Relaxed structures: CdPSe3 on InSe

In the stack, the two sheets are strained by up to about 3% to share a cell.

The stack (Cd14In38P14Se80), relaxed in r2SCAN+rVV10:
146
Lattice="17.3736 0 0 -8.6868 15.0459 0 0 0 26.4088" pbc="T T F"
Se 4.572 0.528 6.986
Se 11.43 1.319 6.987
Se 0.916 2.11 6.988
Se 7.773 2.904 6.988
Se 14.63 3.695 6.987
Se 4.114 4.488 6.987
Se 10.972 5.28 6.989
Se 0.456 6.072 6.989
Se 7.315 6.862 6.987
Se -3.2 7.655 6.986
Se 3.658 8.446 6.986
Se 10.516 9.239 6.987
Se 0 10.031 6.986
Se 6.858 10.823 6.988
Se -3.656 11.614 6.99
Se 3.199 12.405 6.989
Se -7.317 13.198 6.987
Se -0.457 13.99 6.986
Se 6.402 14.783 6.987
In 0 0 8.278
In 6.857 0.791 8.276
In 13.716 1.585 8.277
In 3.203 2.376 8.277
In 10.059 3.166 8.277
In -0.456 3.958 8.276
In 6.399 4.751 8.277
In 13.259 5.543 8.275
In 2.743 6.337 8.277
In 9.601 7.13 8.277
In -0.916 7.921 8.277
In 5.944 8.71 8.275
In -4.571 9.5 8.276
In 2.286 10.292 8.277
In 9.145 11.086 8.277
In -1.369 11.879 8.277
In 5.486 12.673 8.275
In -5.031 13.463 8.275
In 1.827 14.254 8.277
In 0 -0.002 11.063
In 6.856 0.786 11.058
In 13.715 1.583 11.06
In 3.203 2.377 11.061
In 10.062 3.165 11.06
In -0.458 3.954 11.059
In 6.398 4.749 11.061
In 13.266 5.545 11.06
In 2.748 6.333 11.062
In 9.597 7.133 11.059
In -0.918 7.923 11.06
In 5.941 8.711 11.059
In -4.578 9.496 11.061
In 2.284 10.289 11.058
In 9.15 11.087 11.061
In -1.364 11.88 11.059
In 5.489 12.675 11.059
In -5.036 13.467 11.059
In 1.828 14.26 11.063
Se 0.922 2.111 12.35
Se 7.775 2.894 12.342
Se 10.973 5.288 12.336
Se 0.449 6.071 12.338
Se 6.864 10.828 12.341
Se -3.656 11.617 12.327
Se 3.198 12.399 12.338
Se 4.567 0.53 12.352
Se 11.434 1.323 12.36
Se 14.63 3.688 12.351
Se 4.116 4.489 12.359
Se 7.308 6.861 12.35
Se -3.198 7.654 12.358
Se 3.66 8.446 12.354
Se 10.514 9.237 12.361
Se 0.002 10.031 12.359
Se -7.316 13.197 12.36
Se -0.459 13.994 12.358
Se 6.397 14.786 12.355
Se 6.035 0.233 15.87
Se 9.799 0.789 15.864
Se 13.638 1.639 15.857
Se -0.185 2.386 15.862
Se 3.603 2.935 15.856
Se 7.43 3.797 15.877
Se 10.991 4.519 15.887
Se -2.603 5.1 15.873
Se 1.237 5.932 15.879
Se 4.788 6.684 15.859
Se 8.58 7.242 15.87
Se 12.394 8.085 15.864
Se -1.421 8.833 15.86
Se 2.352 9.391 15.868
Se 6.185 10.224 15.888
Se 9.745 10.977 15.858
Se -3.85 11.539 15.894
Se -0.004 12.373 15.863
Se 3.552 13.143 15.886
Se 7.325 13.68 15.858
Se -6.215 14.532 15.855
P 4.033 0.884 16.503
P 15.198 3.039 16.505
P 8.999 5.189 16.514
P 2.796 7.338 16.507
P -3.414 9.48 16.509
P 7.756 11.631 16.507
P 1.548 13.784 16.507
Cd 0.31 0.169 17.579
Cd 11.478 2.317 17.581
Cd 5.272 4.471 17.579
Cd -0.934 6.62 17.579
Cd 10.238 8.767 17.579
Cd 4.033 10.917 17.582
Cd -2.168 13.067 17.581
Cd 7.755 1.602 17.694
Cd 1.552 3.751 17.692
Cd 12.721 5.903 17.697
Cd 6.516 8.05 17.695
Cd 0.309 10.201 17.69
Cd -5.897 12.35 17.694
Cd 5.274 14.502 17.694
P 4.032 0.885 18.762
P 15.2 3.037 18.763
P 8.998 5.188 18.769
P 2.794 7.338 18.765
P -3.413 9.481 18.767
P 7.756 11.632 18.766
P 1.549 13.783 18.765
Se 11.797 0.139 19.402
Se 15.633 0.982 19.397
Se 2.038 1.54 19.398
Se 5.593 2.287 19.4
Se 9.425 3.133 19.403
Se 13.208 3.687 19.405
Se -0.61 4.434 19.401
Se 3.225 5.283 19.401
Se 7.003 5.841 19.402
Se 10.561 6.587 19.405
Se -2.98 7.43 19.404
Se 0.799 7.987 19.401
Se 4.356 8.735 19.404
Se 8.19 9.58 19.404
Se -5.407 10.134 19.403
Se -1.851 10.882 19.401
Se 1.982 11.73 19.401
Se 5.764 12.288 19.403
Se 9.319 13.033 19.4
Se -4.224 13.88 19.402
Se -0.444 14.435 19.403
